Relaxed crystal structures

ThSnTe (P4/nmm), relaxed in r2SCAN+rVV10:
{"group": "P4/nmm", "origin": 2, "cell": {"a": 4.336, "c": 9.43}, "sites": [["Th", "2c", 0.25, 0.25, 0.2685], ["Sn", "2a", 0.75, 0.25, 0], ["Te", "2c", 0.25, 0.25, 0.6254]]}

ThBiPo (P4/nmm), relaxed in r2SCAN+rVV10:
{"group": "P4/nmm", "origin": 2, "cell": {"a": 4.571, "c": 9.342}, "sites": [["Th", "2c", 0.25, 0.25, 0.263], ["Bi", "2a", 0.75, 0.25, 0], ["Po", "2c", 0.25, 0.25, 0.6293]]}

ThBiPo (I4/mmm), relaxed in r2SCAN+rVV10:
{"group": "I4/mmm", "cell": {"a": 4.587, "c": 18.505}, "sites": [["Th", "4e", 0, 0, 0.1288], ["Bi", "4c", 0, 0.5, 0], ["Po", "4e", 0, 0, 0.3121]]}

Th2PbBiPo2 (P-4m2), relaxed in r2SCAN+rVV10:
{"group": "P-4m2", "cell": {"a": 4.515, "c": 9.465}, "sites": [["Th", "2g", 0, 0.5, 0.2638], ["Pb", "1a", 0, 0, 0], ["Bi", "1b", 0.5, 0.5, 0], ["Po", "2g", 0, 0.5, 0.6268]]}

ThBiPo (P4/nmm), relaxed in r2SCAN+rVV10:
{"group": "P4/nmm", "origin": 2, "cell": {"a": 4.619, "c": 9.144}, "sites": [["Th", "2c", 0.25, 0.25, 0.2787], ["Po", "2a", 0.75, 0.25, 0], ["Bi", "2c", 0.25, 0.25, 0.6392]]}

ThBiPo (Pnma), relaxed in r2SCAN+rVV10:
{"group": "Pnma", "cell": {"a": 8.4, "b": 4.499, "c": 10.407}, "sites": [["Th", "4c", 0.242, 0.25, 0.153], ["Bi", "4c", 0.1243, 0.25, 0.451], ["Po", "4c", 0.0576, 0.25, 0.845]]}
